Relaxed crystal structures

Bi3ScO6 (R-3), relaxed in r2SCANh:
{"group": "R-3", "cell": {"a": 10.239, "c": 10.599}, "sites": [["Bi", "18f", 0.0497, 0.2562, 0.2027], ["Sc", "3a", 0, 0, 0], ["Sc", "3b", 0, 0, 0.5], ["O", "18f", 0.0205, 0.1707, 0.8757], ["O", "18f", 0.0561, 0.1964, 0.3921]]}

Bi17Sc6SbO36 (P1), relaxed in r2SCANh:
{"group": "P1", "cell": {"a": 10.233, "b": 10.238, "c": 10.612, "alpha": 90, "beta": 90.05, "gamma": 119.8}, "sites": [["Sb", "1a", 0.6997, 0.558, 0.5396], ["Bi", "1a", 0.2815, 0.4084, 0.4685], ["Bi", "1a", 0.4184, 0.117, 0.5389], ["Bi", "1a", 0.6026, 0.8731, 0.4646], ["Bi", "1a", 0.8783, 0.2913, 0.5385], ["Bi", "1a", 0.1196, 0.7298, 0.4647], ["Bi", "1a", 0.3919, 0.9322, 0.868], ["Bi", "1a", 0.9701, 0.7591, 0.7933], ["Bi", "1a", 0.0684, 0.4578, 0.871], ["Bi", "1a", 0.2477, 0.2107, 0.7974], ["Bi", "1a", 0.5418, 0.6126, 0.8665], ["Bi", "1a", 0.793, 0.0401, 0.7965], ["Bi", "1a", 0.0567, 0.2677, 0.2045], ["Bi", "1a", 0.6149, 0.0665, 0.1323], ["Bi", "1a", 0.7424, 0.7914, 0.2026], ["Bi", "1a", 0.926, 0.5428, 0.1329], ["Bi", "1a", 0.2105, 0.9503, 0.1988], ["Bi", "1a", 0.461, 0.3841, 0.1283], ["Sc", "1a", -0.0019, 0.0004, 0.0019], ["Sc", "1a", 0.0051, 0.0073, 0.5013], ["Sc", "1a", 0.6667, 0.3291, 0.3312], ["Sc", "1a", 0.6673, 0.3282, 0.832], ["Sc", "1a", 0.3272, 0.6668, 0.6666], ["Sc", "1a", 0.3342, 0.6684, 0.1675], ["O", "1a", 0.3361, 0.8452, 0.5554], ["O", "1a", 0.639, 0.1595, 0.4647], ["O", "1a", 0.1548, 0.503, 0.5525], ["O", "1a", 0.8295, 0.4764, 0.4736], ["O", "1a", 0.4747, 0.65, 0.5401], ["O", "1a", 0.5298, 0.3656, 0.4699], ["O", "1a", 0.0629, 0.202, 0.392], ["O", "1a", 0.9943, 0.8278, 0.6074], ["O", "1a", 0.8091, 0.882, 0.387], ["O", "1a", 0.1944, 0.1639, 0.6079], ["O", "1a", 0.1383, 0.9434, 0.3873], ["O", "1a", 0.8512, 0.0428, 0.6073], ["O", "1a", 0.0269, 0.1707, 0.8682], ["O", "1a", 0.3197, 0.4942, 0.7871], ["O", "1a", 0.834, 0.8577, 0.8632], ["O", "1a", 0.5037, 0.8198, 0.7873], ["O", "1a", 0.1453, 0.9732, 0.8712], ["O", "1a", 0.1728, 0.6807, 0.7917], ["O", "1a", 0.6945, 0.5059, 0.7157], ["O", "1a", 0.6076, 0.1324, 0.9433], ["O", "1a", 0.4766, 0.1662, 0.7278], ["O", "1a", 0.8614, 0.4623, 0.9455], ["O", "1a", 0.8237, 0.2934, 0.7277], ["O", "1a", 0.5324, 0.3924, 0.9406], ["O", "1a", 0.6838, 0.4979, 0.2111], ["O", "1a", 0.9829, 0.8322, 0.1204], ["O", "1a", 0.4972, 0.1788, 0.2155], ["O", "1a", 0.168, 0.1556, 0.1177], ["O", "1a", 0.8321, 0.3264, 0.2262], ["O", "1a", 0.8324, 0.0052, 0.1079], ["O", "1a", 0.4041, 0.8688, 0.0623], ["O", "1a", 0.2672, 0.4686, 0.2729], ["O", "1a", 0.1353, 0.5314, 0.0624], ["O", "1a", 0.535, 0.806, 0.2727], ["O", "1a", 0.4725, 0.6049, 0.059], ["O", "1a", 0.2018, 0.7378, 0.2708]]}

Bi17Sc6InO36 (P1), relaxed in r2SCANh:
{"group": "P1", "cell": {"a": 10.079, "b": 10.057, "c": 10.793, "alpha": 90.07, "beta": 90.14, "gamma": 119.34}, "sites": [["In", "1a", 0.7058, 0.6125, 0.5304], ["Bi", "1a", 0.2921, 0.4049, 0.4652], ["Bi", "1a", 0.4013, 0.0987, 0.5369], ["Bi", "1a", 0.606, 0.8848, 0.4618], ["Bi", "1a", 0.8788, 0.2852, 0.5372], ["Bi", "1a", 0.0904, 0.7014, 0.463], ["Bi", "1a", 0.3561, 0.9109, 0.8809], ["Bi", "1a", 0.927, 0.7208, 0.7865], ["Bi", "1a", 0.095, 0.4529, 0.8719], ["Bi", "1a", 0.2685, 0.2046, 0.7919], ["Bi", "1a", 0.5506, 0.6378, 0.8746], ["Bi", "1a", 0.7829, 0.0599, 0.8008], ["Bi", "1a", 0.0596, 0.2703, 0.2067], ["Bi", "1a", 0.6457, 0.0975, 0.1279], ["Bi", "1a", 0.7191, 0.7785, 0.1972], ["Bi", "1a", 0.9131, 0.5525, 0.1172], ["Bi", "1a", 0.2076, 0.9357, 0.2054], ["Bi", "1a", 0.4457, 0.3591, 0.1195], ["Sc", "1a", -0.0014, -0.0016, -0.0002], ["Sc", "1a", -0.0043, -0.0057, 0.5], ["Sc", "1a", 0.6706, 0.3616, 0.332], ["Sc", "1a", 0.6667, 0.3364, 0.8278], ["Sc", "1a", 0.3443, 0.6835, 0.6681], ["Sc", "1a", 0.3294, 0.6628, 0.1689], ["O", "1a", 0.3725, 0.8799, 0.5822], ["O", "1a", 0.6597, 0.1989, 0.4591], ["O", "1a", 0.1928, 0.5366, 0.5412], ["O", "1a", 0.8556, 0.5405, 0.4207], ["O", "1a", 0.5236, 0.6776, 0.5645], ["O", "1a", 0.5411, 0.4279, 0.4275], ["O", "1a", 0.069, 0.2016, 0.4001], ["O", "1a", 0.912, 0.7947, 0.6024], ["O", "1a", 0.7802, 0.8324, 0.4027], ["O", "1a", 0.1883, 0.0984, 0.6108], ["O", "1a", 0.1127, 0.9182, 0.3906], ["O", "1a", 0.8491, 0.0662, 0.5891], ["O", "1a", 0.0102, 0.1721, 0.8806], ["O", "1a", 0.3111, 0.5016, 0.7935], ["O", "1a", 0.8226, 0.8351, 0.884], ["O", "1a", 0.51, 0.8141, 0.8107], ["O", "1a", 0.1672, 0.9918, 0.8883], ["O", "1a", 0.1936, 0.6975, 0.8011], ["O", "1a", 0.7151, 0.5297, 0.7158], ["O", "1a", 0.6709, 0.1574, 0.9392], ["O", "1a", 0.4685, 0.185, 0.7176], ["O", "1a", 0.8485, 0.5014, 0.9314], ["O", "1a", 0.8091, 0.2788, 0.7225], ["O", "1a", 0.4913, 0.3272, 0.9359], ["O", "1a", 0.6938, 0.5106, 0.1763], ["O", "1a", 0.9903, 0.8232, 0.1137], ["O", "1a", 0.4973, 0.2009, 0.2096], ["O", "1a", 0.169, 0.1563, 0.1216], ["O", "1a", 0.8109, 0.31, 0.2035], ["O", "1a", 0.8325, 0.0137, 0.1184], ["O", "1a", 0.3298, 0.837, 0.0646], ["O", "1a", 0.2784, 0.4657, 0.2805], ["O", "1a", 0.1583, 0.49, 0.0586], ["O", "1a", 0.5254, 0.7979, 0.2767], ["O", "1a", 0.5035, 0.6568, 0.0622], ["O", "1a", 0.1811, 0.7132, 0.281]]}

Bi3ScO6 (R-3), no spin, relaxed in r2SCANh:
{"group": "R-3", "cell": {"a": 10.239, "c": 10.599}, "sites": [["Bi", "18f", 0.0497, 0.2563, 0.2027], ["Sc", "3a", 0, 0, 0], ["Sc", "3b", 0, 0, 0.5], ["O", "18f", 0.0205, 0.1707, 0.8757], ["O", "18f", 0.0561, 0.1964, 0.3921]]}

Bi17Sc6O33(BO3) (P1), relaxed in r2SCANh:
{"group": "P1", "cell": {"a": 10.213, "b": 10.132, "c": 10.66, "alpha": 90.11, "beta": 89.89, "gamma": 120.23}, "sites": [["B", "1a", 0.8018, 0.5975, 0.5831], ["Bi", "1a", 0.2988, 0.3959, 0.4704], ["Bi", "1a", 0.4011, 0.1025, 0.5266], ["Bi", "1a", 0.5915, 0.8667, 0.467], ["Bi", "1a", 0.8888, 0.2812, 0.5367], ["Bi", "1a", 0.1016, 0.7033, 0.4516], ["Bi", "1a", 0.3673, 0.914, 0.8742], ["Bi", "1a", 0.9483, 0.735, 0.8047], ["Bi", "1a", 0.0902, 0.4475, 0.8789], ["Bi", "1a", 0.2695, 0.2059, 0.7872], ["Bi", "1a", 0.5463, 0.6401, 0.8638], ["Bi", "1a", 0.7908, 0.0635, 0.8026], ["Bi", "1a", 0.0623, 0.2721, 0.2129], ["Bi", "1a", 0.6451, 0.1098, 0.1334], ["Bi", "1a", 0.7287, 0.7946, 0.2009], ["Bi", "1a", 0.9067, 0.5558, 0.1242], ["Bi", "1a", 0.217, 0.9438, 0.1988], ["Bi", "1a", 0.4515, 0.3687, 0.1181], ["Sc", "1a", 0.0062, 0.0088, 0.0025], ["Sc", "1a", -0.0071, -0.0126, 0.4975], ["Sc", "1a", 0.6536, 0.3534, 0.3465], ["Sc", "1a", 0.6676, 0.338, 0.8254], ["Sc", "1a", 0.3099, 0.6554, 0.665], ["Sc", "1a", 0.3366, 0.6676, 0.1647], ["O", "1a", 0.3059, 0.8184, 0.5534], ["O", "1a", 0.6359, 0.1772, 0.4507], ["O", "1a", 0.1235, 0.4791, 0.5892], ["O", "1a", 0.7809, 0.5142, 0.4782], ["O", "1a", 0.464, 0.6438, 0.5423], ["O", "1a", 0.4486, 0.3103, 0.4122], ["O", "1a", 0.0725, 0.1905, 0.4001], ["O", "1a", 0.9078, 0.7547, 0.5871], ["O", "1a", 0.7897, 0.8724, 0.3951], ["O", "1a", 0.1795, 0.0904, 0.6131], ["O", "1a", 0.1172, 0.9134, 0.3898], ["O", "1a", 0.8697, 0.0705, 0.6081], ["O", "1a", 0.017, 0.1792, 0.8799], ["O", "1a", 0.3057, 0.4986, 0.8074], ["O", "1a", 0.8335, 0.8443, 0.8824], ["O", "1a", 0.5005, 0.8118, 0.7887], ["O", "1a", 0.1735, 0.9961, 0.8906], ["O", "1a", 0.1884, 0.6976, 0.8145], ["O", "1a", 0.7463, 0.5357, 0.701], ["O", "1a", 0.6727, 0.1772, 0.9446], ["O", "1a", 0.473, 0.1982, 0.7122], ["O", "1a", 0.844, 0.5228, 0.9326], ["O", "1a", 0.8088, 0.2753, 0.7209], ["O", "1a", 0.504, 0.3572, 0.9292], ["O", "1a", 0.6953, 0.5171, 0.1974], ["O", "1a", 0.997, 0.8292, 0.1124], ["O", "1a", 0.5012, 0.2007, 0.1873], ["O", "1a", 0.178, 0.1717, 0.1201], ["O", "1a", 0.8097, 0.3234, 0.2179], ["O", "1a", 0.8485, 0.0215, 0.1194], ["O", "1a", 0.3555, 0.8555, 0.0621], ["O", "1a", 0.2804, 0.4703, 0.2882], ["O", "1a", 0.1568, 0.4949, 0.0662], ["O", "1a", 0.5297, 0.8045, 0.2769], ["O", "1a", 0.5048, 0.6601, 0.0524], ["O", "1a", 0.2001, 0.7289, 0.2698]]}

ErBi17Sc6O36 (P1), no spin, relaxed in r2SCANh:
{"group": "P1", "cell": {"a": 10.181, "b": 10.119, "c": 10.672, "alpha": 90.19, "beta": 89.58, "gamma": 120.02}, "sites": [["Er", "1a", 0.7093, 0.6102, 0.5343], ["Bi", "1a", 0.2756, 0.3966, 0.46], ["Bi", "1a", 0.4201, 0.1365, 0.5292], ["Bi", "1a", 0.5879, 0.879, 0.4657], ["Bi", "1a", 0.8794, 0.281, 0.5406], ["Bi", "1a", 0.1024, 0.7118, 0.4635], ["Bi", "1a", 0.3681, 0.9163, 0.8722], ["Bi", "1a", 0.9352, 0.7295, 0.7943], ["Bi", "1a", 0.0864, 0.4581, 0.8676], ["Bi", "1a", 0.2649, 0.2107, 0.7926], ["Bi", "1a", 0.5432, 0.63, 0.8729], ["Bi", "1a", 0.7874, 0.0575, 0.8045], ["Bi", "1a", 0.0489, 0.2624, 0.1986], ["Bi", "1a", 0.629, 0.0909, 0.1326], ["Bi", "1a", 0.7284, 0.7843, 0.205], ["Bi", "1a", 0.9198, 0.5512, 0.1245], ["Bi", "1a", 0.2085, 0.9427, 0.2026], ["Bi", "1a", 0.4524, 0.3702, 0.128], ["Sc", "1a", 0.0015, -0.0005, 0], ["Sc", "1a", -0.0045, -0.0049, 0.5013], ["Sc", "1a", 0.6809, 0.3564, 0.334], ["Sc", "1a", 0.6673, 0.3397, 0.8333], ["Sc", "1a", 0.3394, 0.6704, 0.6638], ["Sc", "1a", 0.3278, 0.6644, 0.1663], ["O", "1a", 0.3702, 0.8452, 0.5467], ["O", "1a", 0.6558, 0.1815, 0.4585], ["O", "1a", 0.1705, 0.5059, 0.5533], ["O", "1a", 0.8536, 0.5366, 0.4262], ["O", "1a", 0.512, 0.6585, 0.5567], ["O", "1a", 0.5347, 0.3763, 0.4586], ["O", "1a", 0.0528, 0.1971, 0.3934], ["O", "1a", 0.931, 0.8027, 0.6073], ["O", "1a", 0.7873, 0.8253, 0.4031], ["O", "1a", 0.1974, 0.1404, 0.5999], ["O", "1a", 0.1215, 0.9255, 0.3928], ["O", "1a", 0.8613, 0.0689, 0.6049], ["O", "1a", 0.0135, 0.1759, 0.8841], ["O", "1a", 0.3101, 0.4987, 0.7989], ["O", "1a", 0.8267, 0.8446, 0.8816], ["O", "1a", 0.5062, 0.8143, 0.8015], ["O", "1a", 0.1616, 0.9902, 0.8799], ["O", "1a", 0.1931, 0.6972, 0.7924], ["O", "1a", 0.7207, 0.5356, 0.7244], ["O", "1a", 0.6394, 0.1485, 0.9432], ["O", "1a", 0.471, 0.1958, 0.7184], ["O", "1a", 0.8574, 0.493, 0.9371], ["O", "1a", 0.8057, 0.2771, 0.7267], ["O", "1a", 0.5034, 0.3598, 0.9395], ["O", "1a", 0.6913, 0.5092, 0.1921], ["O", "1a", 0.9893, 0.8244, 0.1152], ["O", "1a", 0.5005, 0.1958, 0.2104], ["O", "1a", 0.1719, 0.156, 0.122], ["O", "1a", 0.8126, 0.3091, 0.2049], ["O", "1a", 0.8456, 0.0166, 0.1281], ["O", "1a", 0.3576, 0.8561, 0.0616], ["O", "1a", 0.2672, 0.4685, 0.2748], ["O", "1a", 0.1412, 0.512, 0.056], ["O", "1a", 0.5245, 0.7981, 0.2788], ["O", "1a", 0.4862, 0.6319, 0.0622], ["O", "1a", 0.1825, 0.719, 0.2769]]}

Bi17Sc6SbO36 (P1), relaxed in HSEsol:
{"group": "P1", "cell": {"a": 10.141, "b": 10.141, "c": 10.536, "alpha": 90.06, "beta": 90.04, "gamma": 119.81}, "sites": [["Sb", "1a", 0.7023, 0.5618, 0.5385], ["Bi", "1a", 0.2822, 0.4088, 0.4682], ["Bi", "1a", 0.415, 0.1172, 0.538], ["Bi", "1a", 0.6019, 0.8738, 0.4645], ["Bi", "1a", 0.8772, 0.2877, 0.5374], ["Bi", "1a", 0.1189, 0.7264, 0.4653], ["Bi", "1a", 0.389, 0.9301, 0.8679], ["Bi", "1a", 0.9658, 0.7546, 0.7939], ["Bi", "1a", 0.0698, 0.4567, 0.87], ["Bi", "1a", 0.2505, 0.2095, 0.7975], ["Bi", "1a", 0.542, 0.6141, 0.8656], ["Bi", "1a", 0.792, 0.042, 0.7973], ["Bi", "1a", 0.0556, 0.2659, 0.204], ["Bi", "1a", 0.6153, 0.0682, 0.1322], ["Bi", "1a", 0.7419, 0.7915, 0.2017], ["Bi", "1a", 0.9249, 0.5417, 0.1321], ["Bi", "1a", 0.2102, 0.9491, 0.1991], ["Bi", "1a", 0.4601, 0.3837, 0.1279], ["Sc", "1a", -0.0017, 0, 0.0011], ["Sc", "1a", 0.0041, 0.0051, 0.5011], ["Sc", "1a", 0.6662, 0.3296, 0.3315], ["Sc", "1a", 0.6668, 0.3283, 0.8317], ["Sc", "1a", 0.3278, 0.6673, 0.6663], ["Sc", "1a", 0.3339, 0.6678, 0.1671], ["O", "1a", 0.3377, 0.8457, 0.5556], ["O", "1a", 0.6398, 0.1596, 0.4634], ["O", "1a", 0.1556, 0.5063, 0.5504], ["O", "1a", 0.8305, 0.4778, 0.4704], ["O", "1a", 0.4751, 0.649, 0.5399], ["O", "1a", 0.5296, 0.3662, 0.4698], ["O", "1a", 0.0611, 0.2016, 0.3931], ["O", "1a", 0.9855, 0.8211, 0.6067], ["O", "1a", 0.8079, 0.8803, 0.3871], ["O", "1a", 0.1964, 0.159, 0.6073], ["O", "1a", 0.139, 0.9431, 0.3885], ["O", "1a", 0.8513, 0.0451, 0.6068], ["O", "1a", 0.0262, 0.1705, 0.8687], ["O", "1a", 0.3172, 0.4939, 0.7874], ["O", "1a", 0.8322, 0.8556, 0.8651], ["O", "1a", 0.504, 0.8182, 0.7888], ["O", "1a", 0.1454, 0.9727, 0.8711], ["O", "1a", 0.1751, 0.6827, 0.7931], ["O", "1a", 0.7014, 0.5104, 0.7154], ["O", "1a", 0.6086, 0.1324, 0.9423], ["O", "1a", 0.4726, 0.1695, 0.7277], ["O", "1a", 0.8618, 0.4645, 0.9438], ["O", "1a", 0.8204, 0.2882, 0.7274], ["O", "1a", 0.5301, 0.3907, 0.9393], ["O", "1a", 0.685, 0.4991, 0.2098], ["O", "1a", 0.9814, 0.8306, 0.1206], ["O", "1a", 0.4956, 0.1798, 0.2146], ["O", "1a", 0.1691, 0.1546, 0.1183], ["O", "1a", 0.8273, 0.3214, 0.222], ["O", "1a", 0.8356, 0.009, 0.1102], ["O", "1a", 0.3988, 0.8681, 0.062], ["O", "1a", 0.2706, 0.4681, 0.2728], ["O", "1a", 0.1348, 0.5263, 0.0621], ["O", "1a", 0.5344, 0.8081, 0.2722], ["O", "1a", 0.4749, 0.6081, 0.0582], ["O", "1a", 0.1983, 0.7335, 0.2708]]}

Bi3ScO6 (R-3), relaxed in HSEsol:
{"group": "R-3", "cell": {"a": 10.139, "c": 10.539}, "sites": [["Bi", "18f", 0.0493, 0.2572, 0.2024], ["Sc", "3a", 0, 0, 0], ["Sc", "3b", 0, 0, 0.5], ["O", "18f", 0.0209, 0.1713, 0.8757], ["O", "18f", 0.0545, 0.197, 0.3926]]}

Bi17Sc6GaO36 (P1), relaxed in r2SCANh:
{"group": "P1", "cell": {"a": 9.939, "b": 10.075, "c": 10.871, "alpha": 89.35, "beta": 91.2, "gamma": 120.32}, "sites": [["Ga", "1a", 0.7219, 0.5565, 0.5322], ["Bi", "1a", 0.3288, 0.4306, 0.4842], ["Bi", "1a", 0.3908, 0.092, 0.5392], ["Bi", "1a", 0.6019, 0.8942, 0.4614], ["Bi", "1a", 0.8869, 0.287, 0.5341], ["Bi", "1a", 0.0985, 0.695, 0.4611], ["Bi", "1a", 0.3371, 0.8908, 0.8967], ["Bi", "1a", 0.9283, 0.735, 0.7599], ["Bi", "1a", 0.0863, 0.4255, 0.8991], ["Bi", "1a", 0.2723, 0.1907, 0.7892], ["Bi", "1a", 0.5461, 0.6411, 0.8769], ["Bi", "1a", 0.7852, 0.0581, 0.7935], ["Bi", "1a", 0.0627, 0.2534, 0.2399], ["Bi", "1a", 0.6575, 0.1028, 0.1103], ["Bi", "1a", 0.7128, 0.7879, 0.208], ["Bi", "1a", 0.9183, 0.573, 0.0962], ["Bi", "1a", 0.2105, 0.9445, 0.2057], ["Bi", "1a", 0.448, 0.3589, 0.1165], ["Sc", "1a", -0.0078, -0.0063, -0.0006], ["Sc", "1a", -0.0078, -0.0111, 0.4967], ["Sc", "1a", 0.6667, 0.3373, 0.3284], ["Sc", "1a", 0.6781, 0.3446, 0.8253], ["Sc", "1a", 0.329, 0.6823, 0.6698], ["Sc", "1a", 0.3134, 0.6422, 0.1737], ["O", "1a", 0.3643, 0.8712, 0.5549], ["O", "1a", 0.6409, 0.1785, 0.4676], ["O", "1a", 0.1669, 0.5268, 0.5469], ["O", "1a", 0.85, 0.4916, 0.4495], ["O", "1a", 0.494, 0.6728, 0.5526], ["O", "1a", 0.5585, 0.4407, 0.4278], ["O", "1a", 0.1066, 0.2082, 0.4285], ["O", "1a", 0.8656, 0.7603, 0.5537], ["O", "1a", 0.8186, 0.9405, 0.3639], ["O", "1a", 0.1616, 0.0314, 0.6361], ["O", "1a", 0.1307, 0.9331, 0.3829], ["O", "1a", 0.8572, 0.0561, 0.6098], ["O", "1a", 0.0229, 0.1811, 0.8828], ["O", "1a", 0.2995, 0.504, 0.8035], ["O", "1a", 0.8296, 0.8557, 0.8603], ["O", "1a", 0.507, 0.8135, 0.8035], ["O", "1a", 0.1724, 0.9926, 0.9047], ["O", "1a", 0.1841, 0.7226, 0.7768], ["O", "1a", 0.7077, 0.5161, 0.6988], ["O", "1a", 0.7495, 0.2346, 0.9538], ["O", "1a", 0.4708, 0.1668, 0.7254], ["O", "1a", 0.8375, 0.5562, 0.9137], ["O", "1a", 0.8317, 0.2977, 0.7181], ["O", "1a", 0.4908, 0.3117, 0.9379], ["O", "1a", 0.6959, 0.4932, 0.1767], ["O", "1a", 0.9704, 0.8102, 0.1134], ["O", "1a", 0.4739, 0.1912, 0.2193], ["O", "1a", 0.1553, 0.128, 0.1419], ["O", "1a", 0.8032, 0.2765, 0.2283], ["O", "1a", 0.8099, -0.0043, 0.0968], ["O", "1a", 0.2382, 0.7429, 0.0432], ["O", "1a", 0.2917, 0.4646, 0.2979], ["O", "1a", 0.1702, 0.4339, 0.0786], ["O", "1a", 0.5145, 0.8082, 0.2745], ["O", "1a", 0.5023, 0.6716, 0.059], ["O", "1a", 0.1601, 0.6856, 0.2806]]}

Bi17Sc6AlO36 (P1), relaxed in r2SCANh:
{"group": "P1", "cell": {"a": 9.916, "b": 10.077, "c": 10.852, "alpha": 89.35, "beta": 91.35, "gamma": 120.53}, "sites": [["Al", "1a", 0.7345, 0.553, 0.5307], ["Bi", "1a", 0.3422, 0.4317, 0.4856], ["Bi", "1a", 0.3929, 0.0909, 0.5379], ["Bi", "1a", 0.6051, 0.897, 0.4616], ["Bi", "1a", 0.8949, 0.2885, 0.5318], ["Bi", "1a", 0.103, 0.6942, 0.4572], ["Bi", "1a", 0.3384, 0.8867, 0.8964], ["Bi", "1a", 0.9324, 0.7354, 0.7566], ["Bi", "1a", 0.0888, 0.4245, 0.9029], ["Bi", "1a", 0.2737, 0.1875, 0.788], ["Bi", "1a", 0.5491, 0.6412, 0.8751], ["Bi", "1a", 0.7885, 0.0586, 0.7909], ["Bi", "1a", 0.0661, 0.2496, 0.2452], ["Bi", "1a", 0.661, 0.1028, 0.1077], ["Bi", "1a", 0.7176, 0.7896, 0.2103], ["Bi", "1a", 0.9213, 0.5737, 0.0943], ["Bi", "1a", 0.2172, 0.9503, 0.2029], ["Bi", "1a", 0.4505, 0.362, 0.1144], ["Sc", "1a", -0.0084, -0.0086, -0.0021], ["Sc", "1a", -0.005, -0.0148, 0.4957], ["Sc", "1a", 0.6673, 0.3349, 0.3279], ["Sc", "1a", 0.6821, 0.3453, 0.8217], ["Sc", "1a", 0.3269, 0.6781, 0.6689], ["Sc", "1a", 0.3157, 0.6379, 0.1739], ["O", "1a", 0.3667, 0.8693, 0.5499], ["O", "1a", 0.6411, 0.1727, 0.4649], ["O", "1a", 0.1633, 0.5218, 0.5473], ["O", "1a", 0.8503, 0.4858, 0.4539], ["O", "1a", 0.4937, 0.6739, 0.5543], ["O", "1a", 0.5708, 0.4468, 0.4327], ["O", "1a", 0.1203, 0.2057, 0.4301], ["O", "1a", 0.8658, 0.7517, 0.5412], ["O", "1a", 0.8277, 0.9526, 0.3601], ["O", "1a", 0.1615, 0.0225, 0.6369], ["O", "1a", 0.1394, 0.9343, 0.3803], ["O", "1a", 0.864, 0.0537, 0.6097], ["O", "1a", 0.0244, 0.1797, 0.8823], ["O", "1a", 0.2994, 0.5027, 0.8032], ["O", "1a", 0.8293, 0.8541, 0.8589], ["O", "1a", 0.5043, 0.8118, 0.8051], ["O", "1a", 0.1727, 0.9911, 0.905], ["O", "1a", 0.1826, 0.725, 0.7717], ["O", "1a", 0.7142, 0.512, 0.6896], ["O", "1a", 0.754, 0.2361, 0.9517], ["O", "1a", 0.4734, 0.1635, 0.7255], ["O", "1a", 0.8419, 0.5586, 0.9096], ["O", "1a", 0.838, 0.2975, 0.7153], ["O", "1a", 0.4949, 0.3144, 0.9352], ["O", "1a", 0.6972, 0.4918, 0.1767], ["O", "1a", 0.9707, 0.8087, 0.1119], ["O", "1a", 0.4701, 0.1907, 0.2218], ["O", "1a", 0.155, 0.1243, 0.1434], ["O", "1a", 0.8047, 0.2766, 0.227], ["O", "1a", 0.8099, -0.0054, 0.0951], ["O", "1a", 0.2359, 0.7279, 0.0363], ["O", "1a", 0.3007, 0.4638, 0.2995], ["O", "1a", 0.1755, 0.4266, 0.0808], ["O", "1a", 0.5174, 0.8093, 0.274], ["O", "1a", 0.5075, 0.6671, 0.0593], ["O", "1a", 0.1599, 0.6776, 0.2769]]}

LuBi17Sc6O36 (P1), relaxed in r2SCANh:
{"group": "P1", "cell": {"a": 10.175, "b": 10.107, "c": 10.675, "alpha": 90.23, "beta": 89.57, "gamma": 119.98}, "sites": [["Lu", "1a", 0.7088, 0.6095, 0.5338], ["Bi", "1a", 0.2756, 0.3956, 0.4592], ["Bi", "1a", 0.4203, 0.1355, 0.5281], ["Bi", "1a", 0.5886, 0.8784, 0.4648], ["Bi", "1a", 0.8792, 0.2805, 0.5397], ["Bi", "1a", 0.1011, 0.7109, 0.463], ["Bi", "1a", 0.3672, 0.9153, 0.8718], ["Bi", "1a", 0.9343, 0.728, 0.7931], ["Bi", "1a", 0.0867, 0.4572, 0.8666], ["Bi", "1a", 0.2644, 0.2095, 0.7915], ["Bi", "1a", 0.5431, 0.6292, 0.872], ["Bi", "1a", 0.7866, 0.0569, 0.8038], ["Bi", "1a", 0.0486, 0.2618, 0.1978], ["Bi", "1a", 0.6296, 0.0907, 0.1322], ["Bi", "1a", 0.7275, 0.7828, 0.204], ["Bi", "1a", 0.9194, 0.5509, 0.1231], ["Bi", "1a", 0.2085, 0.9416, 0.2021], ["Bi", "1a", 0.4515, 0.3687, 0.1267], ["Sc", "1a", 0.0011, -0.0015, -0.0007], ["Sc", "1a", -0.0053, -0.006, 0.5005], ["Sc", "1a", 0.6808, 0.3571, 0.3334], ["Sc", "1a", 0.6667, 0.3387, 0.8321], ["Sc", "1a", 0.3398, 0.6703, 0.6628], ["Sc", "1a", 0.3275, 0.6634, 0.1655], ["O", "1a", 0.3714, 0.8462, 0.5471], ["O", "1a", 0.656, 0.1818, 0.4577], ["O", "1a", 0.1712, 0.5061, 0.552], ["O", "1a", 0.8532, 0.5377, 0.4256], ["O", "1a", 0.5133, 0.6585, 0.5566], ["O", "1a", 0.5352, 0.3772, 0.4582], ["O", "1a", 0.0523, 0.1964, 0.3927], ["O", "1a", 0.9289, 0.8015, 0.6064], ["O", "1a", 0.7862, 0.8232, 0.4021], ["O", "1a", 0.1965, 0.1387, 0.5991], ["O", "1a", 0.1205, 0.9243, 0.3921], ["O", "1a", 0.8604, 0.0682, 0.6035], ["O", "1a", 0.0129, 0.175, 0.8832], ["O", "1a", 0.3097, 0.4976, 0.7977], ["O", "1a", 0.8258, 0.8426, 0.8817], ["O", "1a", 0.506, 0.8134, 0.8015], ["O", "1a", 0.161, 0.9889, 0.8789], ["O", "1a", 0.1932, 0.6967, 0.7917], ["O", "1a", 0.7197, 0.5341, 0.7222], ["O", "1a", 0.641, 0.1482, 0.9426], ["O", "1a", 0.4704, 0.194, 0.7174], ["O", "1a", 0.8564, 0.4931, 0.9358], ["O", "1a", 0.8053, 0.2761, 0.7259], ["O", "1a", 0.5023, 0.3574, 0.9384], ["O", "1a", 0.6911, 0.5088, 0.1907], ["O", "1a", 0.9897, 0.8234, 0.1143], ["O", "1a", 0.5004, 0.1954, 0.21], ["O", "1a", 0.1717, 0.1555, 0.1208], ["O", "1a", 0.8125, 0.3086, 0.2047], ["O", "1a", 0.8454, 0.016, 0.1275], ["O", "1a", 0.3561, 0.8548, 0.0612], ["O", "1a", 0.2674, 0.4675, 0.274], ["O", "1a", 0.1411, 0.5107, 0.055], ["O", "1a", 0.5241, 0.797, 0.2778], ["O", "1a", 0.4857, 0.6309, 0.0612], ["O", "1a", 0.1817, 0.7177, 0.2764]]}
